Relaxed structures from a DFT study of these cases:
- trimethylaluminium adsorbed on a full inhibitor layer of (dimethylamino)trimethylsilane (bound by SiMe3(NMe2) + H* → SiC3H9* + C2H7N; 2.8 per nm²) on amorphous SiO2 with 4.1 OH per nm²
- the reaction O-H* + AlMe3 → O-AlMe2* + CH4 (AlMe3 = trimethylaluminium) at a full inhibitor layer of (dimethylamino)trimethylsilane (bound by SiMe3(NMe2) + H* → SiC3H9* + C2H7N; 2.8 per nm²) on amorphous SiO2 with 4.1 OH per nm²
- the reaction O-[C3H9Si]* + AlMe3 → O-AlMe2* + [C3H9Si]Me (AlMe3 = trimethylaluminium) at a full inhibitor layer of (dimethylamino)trimethylsilane (bound by SiMe3(NMe2) + H* → SiC3H9* + C2H7N; 2.8 per nm²) on amorphous SiO2 with 4.1 OH per nm²
- trimethylaluminium adsorbed on a full inhibitor layer of (dimethylamino)trimethylsilane (bound by SiMe3(NMe2) + H* → SiC3H9* + C2H7N; 2.8 per nm²), less one molecule per cell, on amorphous SiO2 with 4.1 OH per nm²
- the reaction O-H* + AlMe3 → O-AlMe2* + CH4 (AlMe3 = trimethylaluminium) at a full inhibitor layer of (dimethylamino)trimethylsilane (bound by SiMe3(NMe2) + H* → SiC3H9* + C2H7N; 2.8 per nm²), less one molecule per cell, on amorphous SiO2 with 4.1 OH per nm²
- the reaction O-[C3H9Si]* + AlMe3 → O-AlMe2* + [C3H9Si]Me (AlMe3 = trimethylaluminium) at a full inhibitor layer of (dimethylamino)trimethylsilane (bound by SiMe3(NMe2) + H* → SiC3H9* + C2H7N; 2.8 per nm²), less one molecule per cell, on amorphous SiO2 with 4.1 OH per nm²

They can include metastable forms and reference structures, such as a clean host or a free molecule. Learned potentials proposed many of the starting structures, and made any amorphous part.

A slab (AlC12H45O60Si32), relaxed in r2SCAN+rVV10 with the first 34 atoms held:
150
Lattice="12.0481 0 0 -0.1842 12.0409 0 0 0 27.5" pbc="T T F"
H 6.495 8.504 6
H 1.397 2.37 6.221
H 5.891 4.253 6.189
H 11.44 11.547 6.235
O 0.269 11.591 6.618
O 0.771 2.226 6.933
O 8.161 3.645 7.092
H 10.633 4.226 7.212
Si 6.606 3.958 7.436
Si 6.571 8.685 7.449
Si 0.771 0.764 7.654
O 7.192 10.182 7.743
H 2.94 4.14 7.884
Si 9.444 3.98 8.027
O 5.941 2.668 8.148
O 7.549 7.546 8.092
O 5.076 8.57 8.086
O 2.237 0.405 8.21
O 6.488 5.182 8.481
O 9.145 0.083 8.704
O 11.695 0.874 8.784
O 9.067 5.368 8.81
O 3.884 10.753 8.875
O 9.703 2.679 8.951
Si 7.654 6.183 8.968
Si 7.948 10.878 9
Si 3.326 0.06 9.347
Si 10.2 1.178 9.301
Si 4.285 9.267 9.312
O 8.806 9.659 9.647
O 2.968 8.441 9.835
O 6.863 11.426 10.101
O 5.329 9.28 10.562
O 2.308 11.819 10.685
Si 3.009 4.3 9.33
O 3.018 5.896 9.464
O 4.471 1.163 9.662
Si 5.357 2.518 9.657
O 4.373 3.743 9.99
O 1.795 3.607 10.153
O 7.29 6.454 10.513
Si 2.852 7.022 10.578
O 6.55 2.649 10.751
O 10.342 1.098 10.908
Si 9.208 9.488 11.216
O 1.409 6.779 11.287
O 10.684 10.027 11.524
O 11.743 3.268 11.57
O 4.137 7.037 11.585
Si 1.31 3.317 11.674
O 9.012 7.967 11.701
Si 7.111 11.488 11.719
O 9.054 3.185 11.76
Si 10.458 2.36 11.932
Si 7.677 7.08 11.936
Si 4.979 8.401 11.917
Si 7.604 2.471 11.964
Si 1.999 0.292 12.129
O 7.907 0.889 12.055
O 8.194 10.373 12.095
O 1.98 1.926 12.209
O 0.315 11.833 12.38
O 6.418 7.958 12.527
O 1.722 4.574 12.65
Si 1.192 6.116 12.76
Si 11.386 10.645 12.845
O 5.912 11.249 12.784
O 4.016 9.249 12.891
O 7.993 5.945 13.032
O 2.759 11.605 13.227
O 10.706 1.858 13.438
O 7.06 2.889 13.43
O 11.737 6.094 13.388
O 0.199 9.39 13.41
O 1.949 7.21 13.709
O 10.335 11.314 13.902
Si 3.372 10.29 13.953
Si 1.157 8.491 14.364
Si 5.924 11.36 14.431
Si 10.202 0.768 14.53
Si 8.337 6.169 14.606
O 9.69 7.075 14.689
O 6.076 0.885 14.82
O 8.645 1.151 14.791
Si 7.257 1.979 14.779
H 4.24 3.211 14.759
H 4.997 4.81 14.772
H 6.592 7.523 14.811
Si 11.217 6.611 14.856
O 2.296 9.502 14.879
H 1.88 0.773 14.971
O 4.518 10.771 14.958
O 7.109 10.551 15.146
O 7.088 6.889 15.34
C 4.517 4.054 15.399
O 8.764 4.811 15.37
O 0.135 7.786 15.415
H 1.401 2.387 15.495
H 8.108 4.173 15.742
C 1.658 1.384 15.847
H 3.594 4.48 15.799
O 10.934 0.928 15.936
H 10.431 4.879 15.93
O 11.276 5.394 15.972
O 7.069 2.957 16.057
H -0.007 10.312 16.12
H 9.712 9.58 16.184
H 2.58 1.459 16.426
Si 0.264 0.643 16.828
Si 5.63 3.516 16.788
H 8.775 8.231 16.833
Si 7.421 10.298 16.783
C 8.968 9.298 16.931
H 5.732 8.488 17.003
C 0.269 10.846 17.03
H 4.704 1.242 17.199
H 1.72 3.74 17.304
H 1.297 10.574 17.278
H 8.783 0.38 17.366
H 6.571 5.742 17.377
H 7.034 0.585 17.483
C 5.965 9.412 17.535
H 5.066 10.032 17.547
H 2.269 5.397 17.565
C 7.669 11.927 17.652
C 4.878 2.144 17.788
H 10.004 3.413 17.812
H 11.674 10.465 17.826
C 1.567 4.632 17.916
C 6.134 4.898 17.912
Al 11.783 5.375 17.932
H 9.406 9.468 17.917
H 3.915 2.489 18.178
H 0.564 7.817 18.237
H 10.854 7.797 18.202
C 10.2 4.293 18.437
H 9.307 4.927 18.385
H 5.253 5.263 18.447
C 0.071 1.403 18.505
H 0.052 2.49 18.487
C 11.732 7.243 18.542
H 5.505 1.883 18.643
H 6.2 9.141 18.568
H 6.853 4.544 18.654
H 7.711 11.737 18.729
H 1.883 4.373 18.934
H 11.2 1.056 18.984
H 0.909 1.091 19.135
H 10.255 3.924 19.467
H 11.704 7.264 19.639

A slab (C9H36O60Si32), relaxed in r2SCAN+rVV10 with the first 34 atoms held:
137
Lattice="12.0481 0 0 -0.1842 12.0409 0 0 0 27.5" pbc="T T F"
H 6.495 8.504 6
H 1.397 2.37 6.221
H 5.891 4.253 6.189
H 11.44 11.547 6.235
O 0.269 11.591 6.618
O 0.771 2.226 6.933
O 8.161 3.645 7.092
H 10.633 4.226 7.212
Si 6.606 3.958 7.436
Si 6.571 8.685 7.449
Si 0.771 0.764 7.654
O 7.192 10.182 7.743
H 2.94 4.14 7.884
Si 9.444 3.98 8.027
O 5.941 2.668 8.148
O 7.549 7.546 8.092
O 5.076 8.57 8.086
O 2.237 0.405 8.21
O 6.488 5.182 8.481
O 9.145 0.083 8.704
O 11.695 0.874 8.784
O 9.067 5.368 8.81
O 3.884 10.753 8.875
O 9.703 2.679 8.951
Si 7.654 6.183 8.968
Si 7.948 10.878 9
Si 3.326 0.06 9.347
Si 10.2 1.178 9.301
Si 4.285 9.267 9.312
O 8.806 9.659 9.647
O 2.968 8.441 9.835
O 6.863 11.426 10.101
O 5.329 9.28 10.562
O 2.308 11.819 10.685
Si 3.013 4.303 9.327
O 3.04 5.898 9.454
O 4.472 1.16 9.661
Si 5.356 2.515 9.656
O 4.373 3.74 9.991
O 1.796 3.617 10.149
O 7.288 6.452 10.515
Si 2.86 7.02 10.57
O 6.543 2.637 10.759
O 10.339 1.1 10.907
Si 9.212 9.478 11.211
O 1.414 6.777 11.262
O 10.693 10.012 11.498
O 11.739 3.275 11.559
O 4.138 7.039 11.585
O 9.043 3.186 11.743
Si 1.307 3.327 11.669
O 9.008 7.96 11.702
Si 7.115 11.475 11.719
Si 10.452 2.373 11.916
Si 7.67 7.078 11.942
Si 4.972 8.407 11.92
Si 7.603 2.462 11.964
Si 1.994 0.295 12.129
O 7.902 0.879 12.072
O 8.203 10.366 12.091
O 1.973 1.93 12.2
O 0.308 11.835 12.37
O 6.411 7.964 12.53
O 1.717 4.584 12.643
Si 1.185 6.131 12.739
Si 11.38 10.64 12.823
O 5.917 11.216 12.782
O 3.991 9.259 12.878
O 7.983 5.95 13.046
O 11.727 6.136 13.335
O 2.739 11.625 13.256
O 10.688 1.876 13.424
O 7.077 2.876 13.441
O 0.188 9.398 13.41
O 1.946 7.224 13.688
O 10.295 11.313 13.841
Si 3.352 10.289 13.956
Si 1.134 8.486 14.363
Si 5.929 11.325 14.427
Si 10.212 0.758 14.492
Si 8.349 6.163 14.62
H 4.221 3.486 14.654
H 5.219 4.943 14.707
O 9.71 7.041 14.712
O 6.089 0.852 14.803
O 8.668 1.151 14.834
Si 7.263 1.952 14.778
H 6.642 7.571 14.824
H 1.828 1.832 14.891
Si 11.24 6.547 14.859
O 2.271 9.507 14.884
O 4.519 10.743 14.956
O 7.122 10.532 15.146
H 0.793 3.24 15.202
C 4.61 4.268 15.312
O 8.721 4.796 15.391
O 7.114 6.917 15.352
O 0.129 7.768 15.413
C 1.355 2.43 15.673
H 8.043 4.165 15.715
H 3.754 4.837 15.683
O 11.036 0.847 15.851
H 10.565 4.789 15.932
O 11.385 5.305 15.88
O 7.025 2.919 16.058
H 2.157 2.883 16.26
H 9.292 8.634 16.313
H 9.967 10.26 16.39
H 1.403 11.345 16.557
Si 5.598 3.557 16.718
Si 0.265 1.39 16.757
C 9.23 9.587 16.834
Si 7.531 10.316 16.766
H 4.368 1.405 16.918
H 6.194 8.242 17.122
H 8.529 0.565 17.349
H 6.718 5.645 17.446
C 0.992 11.934 17.381
H 6.776 0.446 17.543
H 5.246 9.697 17.469
C 4.661 2.21 17.595
C 6.235 9.24 17.558
C 7.533 11.95 17.665
H 11.027 3.232 17.803
C 6.158 4.844 17.93
H 9.517 9.424 17.877
H 2.013 0.186 18.022
H 3.751 2.633 18.031
H 0.337 11.28 17.961
C 11.604 2.377 18.165
H 5.243 1.784 18.414
H 5.294 5.3 18.421
H 6.452 9.126 18.624
H 6.785 4.4 18.707
H 7.658 11.754 18.734
H 10.947 1.762 18.784
H 0.348 2.77 18.807

A slab (C9H36O60Si32), relaxed in r2SCAN+rVV10 with the first 34 atoms held:
137
Lattice="12.0481 0 0 -0.1842 12.0409 0 0 0 27.5" pbc="T T F"
H 6.495 8.504 6
H 1.397 2.37 6.221
H 5.891 4.253 6.189
H 11.44 11.547 6.235
O 0.269 11.591 6.618
O 0.771 2.226 6.933
O 8.161 3.645 7.092
H 10.633 4.226 7.212
Si 6.606 3.958 7.436
Si 6.571 8.685 7.449
Si 0.771 0.764 7.654
O 7.192 10.182 7.743
H 2.94 4.14 7.884
Si 9.444 3.98 8.027
O 5.941 2.668 8.148
O 7.549 7.546 8.092
O 5.076 8.57 8.086
O 2.237 0.405 8.21
O 6.488 5.182 8.481
O 9.145 0.083 8.704
O 11.695 0.874 8.784
O 9.067 5.368 8.81
O 3.884 10.753 8.875
O 9.703 2.679 8.951
Si 7.654 6.183 8.968
Si 7.948 10.878 9
Si 3.326 0.06 9.347
Si 10.2 1.178 9.301
Si 4.285 9.267 9.312
O 8.806 9.659 9.647
O 2.968 8.441 9.835
O 6.863 11.426 10.101
O 5.329 9.28 10.562
O 2.308 11.819 10.685
Si 3.012 4.302 9.327
O 3.038 5.898 9.453
O 4.472 1.161 9.661
Si 5.356 2.516 9.656
O 4.373 3.74 9.99
O 1.795 3.614 10.148
O 7.289 6.453 10.515
Si 2.859 7.02 10.57
O 6.541 2.639 10.76
O 10.337 1.098 10.907
Si 9.212 9.479 11.211
O 1.413 6.777 11.261
O 10.693 10.012 11.501
O 11.738 3.274 11.556
O 4.138 7.038 11.584
O 9.042 3.186 11.746
Si 1.306 3.325 11.669
O 9.007 7.961 11.704
Si 7.115 11.475 11.719
Si 10.451 2.372 11.916
Si 7.67 7.078 11.943
Si 4.971 8.406 11.919
Si 7.601 2.462 11.966
Si 1.994 0.294 12.13
O 7.899 0.879 12.071
O 8.204 10.368 12.092
O 1.971 1.929 12.201
O 0.31 11.832 12.372
O 6.41 7.963 12.531
O 1.716 4.582 12.641
Si 1.184 6.129 12.738
Si 11.381 10.638 12.826
O 5.916 11.214 12.781
O 3.99 9.257 12.877
O 7.983 5.951 13.046
O 11.726 6.134 13.334
O 2.74 11.623 13.256
O 10.69 1.875 13.424
O 7.073 2.875 13.442
O 0.187 9.394 13.413
O 1.946 7.22 13.687
O 10.302 11.313 13.848
Si 3.352 10.287 13.955
Si 1.134 8.481 14.363
Si 5.928 11.323 14.427
Si 10.211 0.759 14.493
Si 8.35 6.159 14.621
H 4.26 3.505 14.66
O 9.711 7.037 14.716
O 6.086 0.85 14.806
O 8.666 1.146 14.828
Si 7.262 1.949 14.778
H 5.21 4.993 14.773
H 6.637 7.557 14.832
H 1.88 1.809 14.923
Si 11.242 6.541 14.86
O 2.271 9.503 14.883
O 4.519 10.739 14.956
O 7.121 10.529 15.147
H 0.803 3.194 15.183
C 4.617 4.277 15.347
O 8.724 4.789 15.386
O 7.115 6.907 15.359
O 0.132 7.762 15.414
C 1.371 2.406 15.684
H 8.048 4.159 15.713
H 3.739 4.806 15.729
O 11.025 0.86 15.857
H 10.568 4.78 15.928
O 11.388 5.296 15.877
O 7.032 2.913 16.061
H 2.142 2.895 16.282
H 9.957 10.183 16.335
H 9.249 8.571 16.397
H 1.331 11.278 16.534
Si 5.613 3.55 16.739
Si 0.27 1.366 16.759
C 9.218 9.562 16.846
Si 7.528 10.312 16.766
H 4.404 1.386 16.931
H 6.169 8.253 17.117
H 8.556 0.55 17.351
C 0.966 11.886 17.365
H 6.8 0.459 17.532
H 6.732 5.637 17.467
H 5.237 9.714 17.478
C 4.678 2.197 17.609
C 6.222 9.247 17.56
C 7.547 11.949 17.662
H 11.149 3.264 17.845
H 9.525 9.473 17.892
H 2.014 0.109 17.981
H 3.755 2.611 18.026
C 6.192 4.825 17.955
H 0.304 11.259 17.968
C 11.634 2.347 18.185
H 5.249 1.78 18.44
H 5.338 5.265 18.476
H 6.444 9.124 18.623
H 10.901 1.76 18.743
H 6.844 4.375 18.708
H 7.66 11.752 18.732
H 0.379 2.636 18.879

A slab (AlC12H45O60Si32), relaxed in r2SCAN+rVV10 with the first 34 atoms held:
150
Lattice="12.0481 0 0 -0.1842 12.0409 0 0 0 27.5" pbc="T T F"
H 6.495 8.504 6
H 1.397 2.37 6.221
H 5.891 4.253 6.189
H 11.44 11.547 6.235
O 0.269 11.591 6.618
O 0.771 2.226 6.933
O 8.161 3.645 7.092
H 10.633 4.226 7.212
Si 6.606 3.958 7.436
Si 6.571 8.685 7.449
Si 0.771 0.764 7.654
O 7.192 10.182 7.743
H 2.94 4.14 7.884
Si 9.444 3.98 8.027
O 5.941 2.668 8.148
O 7.549 7.546 8.092
O 5.076 8.57 8.086
O 2.237 0.405 8.21
O 6.488 5.182 8.481
O 9.145 0.083 8.704
O 11.695 0.874 8.784
O 9.067 5.368 8.81
O 3.884 10.753 8.875
O 9.703 2.679 8.951
Si 7.654 6.183 8.968
Si 7.948 10.878 9
Si 3.326 0.06 9.347
Si 10.2 1.178 9.301
Si 4.285 9.267 9.312
O 8.806 9.659 9.647
O 2.968 8.441 9.835
O 6.863 11.426 10.101
O 5.329 9.28 10.562
O 2.308 11.819 10.685
Si 3.018 4.308 9.326
O 3.04 5.903 9.462
O 4.47 1.162 9.66
Si 5.354 2.515 9.652
O 4.378 3.744 9.991
O 1.8 3.617 10.138
O 7.306 6.423 10.527
Si 2.846 7.023 10.58
O 6.553 2.63 10.74
O 10.349 1.106 10.907
Si 9.205 9.488 11.219
O 1.4 6.764 11.273
O 11.75 3.286 11.546
O 10.671 10.039 11.545
O 4.128 7.047 11.593
O 9.056 3.202 11.72
Si 1.318 3.33 11.661
O 9.012 7.962 11.696
Si 7.112 11.49 11.721
Si 10.464 2.387 11.908
Si 7.621 2.469 11.936
Si 7.676 7.08 11.942
Si 4.973 8.409 11.92
Si 1.99 0.294 12.124
O 7.925 0.888 12.063
O 8.177 10.359 12.098
O 1.977 1.929 12.181
O 0.306 11.841 12.389
O 6.421 7.974 12.504
O 1.742 4.577 12.639
Si 1.19 6.118 12.761
O 5.911 11.275 12.79
O 4.029 9.273 12.896
Si 11.366 10.664 12.87
O 7.99 6.002 13.108
O 2.744 11.621 13.236
O 10.687 1.914 13.423
O 7.087 2.909 13.399
O 11.76 6.066 13.421
O 0.161 9.416 13.467
O 1.951 7.239 13.674
O 10.306 11.374 13.896
Si 3.362 10.301 13.956
Si 1.139 8.485 14.377
Si 5.914 11.386 14.436
Si 10.216 0.831 14.529
H 4.236 3.354 14.488
H 1.749 1.371 14.583
H 4.931 4.976 14.597
Si 8.334 6.411 14.645
O 9.767 7.136 14.716
O 6.094 0.914 14.821
Si 7.256 2.025 14.762
H 6.874 8.103 14.807
O 8.669 1.241 14.862
Si 11.265 6.516 14.936
O 2.292 9.501 14.869
O 4.505 10.806 14.963
C 4.443 4.182 15.171
O 7.094 10.571 15.157
O 7.154 7.31 15.278
H 1.317 2.89 15.373
O 0.17 7.755 15.445
C 1.644 1.86 15.549
H 3.481 4.57 15.517
O 8.509 5.093 15.619
H 7.845 4.346 15.709
O 11.022 0.982 15.898
H 2.638 1.892 15.995
O 6.966 3.083 15.964
O 11.219 5.32 15.976
H 9.48 9.006 16.196
H 0.352 10.584 16.237
H 9.923 10.684 16.517
Si 5.494 3.66 16.613
H 3.432 7.248 16.562
Si 0.45 0.987 16.666
C 9.277 9.865 16.834
Si 7.511 10.412 16.791
C 0.709 11.254 17.02
H 4.539 1.406 17.089
Al 9.842 5.071 17.068
H 6.331 5.942 17.139
H 1.788 11.113 17.115
H 6.313 8.249 17.228
H 9.776 2.462 17.342
H 8.256 0.753 17.354
H 2.233 6.248 17.422
C 2.806 7.174 17.451
H 2.117 8.015 17.48
H 5.275 9.657 17.484
H 6.535 0.411 17.598
C 4.713 2.329 17.645
C 6.29 9.268 17.609
C 5.941 5.092 17.699
C 7.356 12.039 17.68
H 8.637 7.259 17.799
C 9.51 3.348 17.918
H 9.561 9.597 17.854
H 3.749 2.69 18.016
H 0.243 10.926 17.954
H 0.242 2.978 18.141
H 8.444 3.275 18.153
H 5.038 5.431 18.214
C 9.458 6.643 18.178
C 0.381 1.905 18.277
H 3.439 7.194 18.336
H 10.322 7.305 18.284
H 5.336 2.1 18.512
H 6.672 4.815 18.462
H 6.5 9.23 18.681
H 7.54 11.857 18.744
H 1.34 1.75 18.783
H 11.644 1.537 18.938
H 10.034 3.288 18.875
H 9.169 6.331 19.188

A slab (AlC11H41O60Si32), relaxed in r2SCAN+rVV10 with the first 34 atoms held:
145
Lattice="12.0481 0 0 -0.1842 12.0409 0 0 0 27.5" pbc="T T F"
H 6.495 8.504 6
H 1.397 2.37 6.221
H 5.891 4.253 6.189
H 11.44 11.547 6.235
O 0.269 11.591 6.618
O 0.771 2.226 6.933
O 8.161 3.645 7.092
H 10.633 4.226 7.212
Si 6.606 3.958 7.436
Si 6.571 8.685 7.449
Si 0.771 0.764 7.654
O 7.192 10.182 7.743
H 2.94 4.14 7.884
Si 9.444 3.98 8.027
O 5.941 2.668 8.148
O 7.549 7.546 8.092
O 5.076 8.57 8.086
O 2.237 0.405 8.21
O 6.488 5.182 8.481
O 9.145 0.083 8.704
O 11.695 0.874 8.784
O 9.067 5.368 8.81
O 3.884 10.753 8.875
O 9.703 2.679 8.951
Si 7.654 6.183 8.968
Si 7.948 10.878 9
Si 3.326 0.06 9.347
Si 10.2 1.178 9.301
Si 4.285 9.267 9.312
O 8.806 9.659 9.647
O 2.968 8.441 9.835
O 6.863 11.426 10.101
O 5.329 9.28 10.562
O 2.308 11.819 10.685
Si 3.018 4.309 9.325
O 3.039 5.903 9.461
O 4.47 1.162 9.66
Si 5.353 2.516 9.652
O 4.377 3.745 9.99
O 1.799 3.616 10.134
O 7.304 6.424 10.527
Si 2.845 7.023 10.579
O 6.55 2.632 10.74
O 10.347 1.105 10.907
Si 9.205 9.49 11.22
O 1.396 6.765 11.268
O 11.75 3.286 11.54
O 4.125 7.046 11.594
O 10.671 10.039 11.552
O 9.054 3.205 11.705
Si 1.318 3.329 11.655
O 9.011 7.964 11.696
Si 7.112 11.493 11.72
Si 10.461 2.392 11.901
Si 7.621 2.473 11.933
Si 7.678 7.079 11.941
Si 4.973 8.406 11.918
Si 1.989 0.296 12.126
O 7.922 0.891 12.065
O 8.176 10.362 12.098
O 1.979 1.93 12.179
O 0.303 11.846 12.388
O 6.419 7.969 12.508
O 1.739 4.579 12.632
Si 1.183 6.118 12.755
O 5.907 11.275 12.784
O 4.034 9.271 12.896
Si 11.364 10.671 12.875
O 7.997 5.999 13.103
O 2.739 11.612 13.237
O 10.68 1.924 13.419
O 7.093 2.919 13.397
O 11.755 6.067 13.419
O 0.161 9.427 13.48
O 1.945 7.241 13.666
O 10.303 11.384 13.898
Si 3.363 10.296 13.957
H 4.226 3.483 14.431
Si 1.139 8.484 14.379
Si 5.913 11.393 14.429
Si 10.214 0.843 14.528
H 5.075 5.029 14.544
Si 8.336 6.401 14.643
H 1.067 2.512 14.719
O 9.765 7.134 14.722
H 6.794 8.014 14.745
O 6.089 0.924 14.803
Si 7.254 2.032 14.758
O 8.668 1.249 14.867
Si 11.264 6.512 14.939
O 2.302 9.488 14.874
H 2.345 1.309 14.951
O 4.505 10.811 14.96
C 4.502 4.291 15.112
O 7.097 10.59 15.151
O 7.145 7.287 15.271
H 3.578 4.775 15.438
O 0.178 7.746 15.448
C 1.638 1.959 15.468
O 8.515 5.081 15.614
H 7.843 4.342 15.709
O 11.033 1.005 15.887
H 2.219 2.695 16.025
O 6.953 3.085 15.963
O 11.215 5.314 15.974
H 9.491 9.041 16.188
H 0.494 10.677 16.152
H 9.931 10.717 16.52
Si 0.479 1.057 16.619
Si 5.473 3.679 16.575
C 9.284 9.895 16.831
Si 7.513 10.428 16.783
H 4.381 1.464 16.899
C 0.766 11.336 16.977
Al 9.841 5.068 17.067
H 6.413 5.893 17.216
H 6.321 8.261 17.186
H 1.837 11.219 17.154
H 8.227 0.775 17.356
H 9.77 2.459 17.361
C 4.604 2.336 17.516
H 5.294 9.662 17.514
H 6.507 0.417 17.572
C 6.31 9.266 17.6
C 7.515 0.014 17.672
C 5.919 5.065 17.724
H 8.639 7.269 17.768
H 3.658 2.729 17.899
C 9.504 3.351 17.927
H 9.565 9.622 17.851
H 0.236 10.976 17.862
H 0.242 3.046 18.091
C 0.408 1.978 18.229
H 8.436 3.284 18.156
H 5.003 5.462 18.172
C 9.447 6.647 18.164
H 10.315 7.303 18.281
H 5.196 2.017 18.376
H 6.564 4.729 18.539
H 1.378 1.847 18.721
H 6.547 9.195 18.665
H 7.5 11.877 18.739
H 11.69 1.592 18.901
H 10.022 3.297 18.888
H 9.138 6.344 19.171

A slab (AlC12H45O60Si32), relaxed in r2SCAN+rVV10 with the first 34 atoms held:
150
Lattice="12.0481 0 0 -0.1842 12.0409 0 0 0 27.5" pbc="T T F"
H 6.495 8.504 6
H 1.397 2.37 6.221
H 5.891 4.253 6.189
H 11.44 11.547 6.235
O 0.269 11.591 6.618
O 0.771 2.226 6.933
O 8.161 3.645 7.092
H 10.633 4.226 7.212
Si 6.606 3.958 7.436
Si 6.571 8.685 7.449
Si 0.771 0.764 7.654
O 7.192 10.182 7.743
H 2.94 4.14 7.884
Si 9.444 3.98 8.027
O 5.941 2.668 8.148
O 7.549 7.546 8.092
O 5.076 8.57 8.086
O 2.237 0.405 8.21
O 6.488 5.182 8.481
O 9.145 0.083 8.704
O 11.695 0.874 8.784
O 9.067 5.368 8.81
O 3.884 10.753 8.875
O 9.703 2.679 8.951
Si 7.654 6.183 8.968
Si 7.948 10.878 9
Si 3.326 0.06 9.347
Si 10.2 1.178 9.301
Si 4.285 9.267 9.312
O 8.806 9.659 9.647
O 2.968 8.441 9.835
O 6.863 11.426 10.101
O 5.329 9.28 10.562
O 2.308 11.819 10.685
Si 2.998 4.287 9.326
O 3.027 5.882 9.47
O 4.485 1.155 9.667
Si 5.367 2.517 9.683
O 4.358 3.728 9.993
O 1.762 3.586 10.111
O 7.273 6.455 10.506
Si 2.858 7.022 10.567
O 10.288 1.057 10.905
O 6.495 2.667 10.874
O 1.396 6.818 11.235
Si 9.237 9.479 11.196
O 10.739 9.948 11.449
O 11.7 3.207 11.56
Si 1.266 3.296 11.631
O 4.13 7.043 11.588
O 9.004 7.969 11.695
Si 7.105 11.438 11.732
O 9.03 3.139 11.803
Si 7.644 7.122 11.909
Si 4.949 8.421 11.924
Si 10.428 2.296 11.951
Si 1.96 0.293 12.111
O 7.818 0.855 12.112
Si 7.585 2.439 12.071
O 8.268 10.399 12.089
O 1.955 1.922 12.177
O 0.271 11.822 12.28
O 6.407 8.012 12.494
O 1.653 4.582 12.566
Si 1.131 6.122 12.675
Si 11.463 10.552 12.761
O 5.949 11.09 12.823
O 3.951 9.26 12.877
O 7.973 6.012 13.03
O 11.642 6.186 13.202
O 0.323 9.317 13.271
O 2.639 11.589 13.256
O 10.676 1.746 13.437
O 7.262 2.792 13.651
O 1.925 7.111 13.703
O 10.446 11.137 13.883
Si 3.274 10.271 13.954
H 4.797 3.62 14.245
H 3.88 5.128 14.195
Si 1.141 8.407 14.335
Si 10.324 0.581 14.511
Si 5.878 11.214 14.468
H 1.377 3.382 14.608
H 7.685 4.207 14.618
Si 8.205 6.348 14.596
O 8.747 0.754 14.817
Si 11.24 6.456 14.772
O 6.198 0.722 14.86
C 4.403 4.435 14.859
O 9.69 6.882 14.891
O 2.254 9.426 14.902
O 4.392 10.817 14.947
Si 7.451 1.727 14.95
H 2.252 1.887 14.97
H 7.078 8.267 14.958
O 7.115 7.333 15.22
O 8.014 4.863 15.285
H 5.249 4.975 15.292
O 0.055 7.734 15.335
O 6.836 10.202 15.301
C 1.866 2.817 15.398
O 11.582 5.081 15.523
O 11.196 0.789 15.835
H 1.093 2.554 16.117
Si 3.253 3.786 16.193
O 7.458 2.556 16.288
H 11.281 4.878 16.414
H 2.066 5.951 16.505
H 11.199 9.879 16.481
H 5.274 7.817 16.665
H 4.485 1.731 16.785
H 0.798 10.42 16.796
Al 7.946 4.059 17.036
H 9.071 9.598 17.031
Si 6.608 9.909 16.975
H 4.237 9.2 17.059
H 10.467 3.392 17.24
C 2.572 5.24 17.163
C 11.822 10.447 17.175
C 4.166 2.619 17.338
C 5.198 8.726 17.26
Si 11.434 0.165 17.361
H 8.226 8.105 17.433
H 6.963 0.324 17.587
H 5.751 5.371 17.556
C 8.218 9.187 17.572
H 5.123 11.771 17.586
H 3.366 5.779 17.686
H 1.666 1.046 17.766
H 5.058 3.068 17.774
C 9.764 4.022 17.796
C 6.154 11.504 17.823
H 8.845 11.81 17.756
H 1.848 4.91 17.913
H 10.173 5.036 17.905
C 6.686 5.135 18.069
H 11.812 9.918 18.131
H 3.521 2.294 18.158
C 9.826 0.29 18.283
C 0.695 1.133 18.254
H 7.153 6.092 18.327
H 5.209 8.424 18.313
H 9.52 1.331 18.395
H 0.452 2.194 18.35
H 8.366 9.393 18.634
H 9.741 3.628 18.817
H 6.208 11.346 18.905
H 6.42 4.663 19.02
H 0.794 0.725 19.264
H 9.724 11.891 19.28
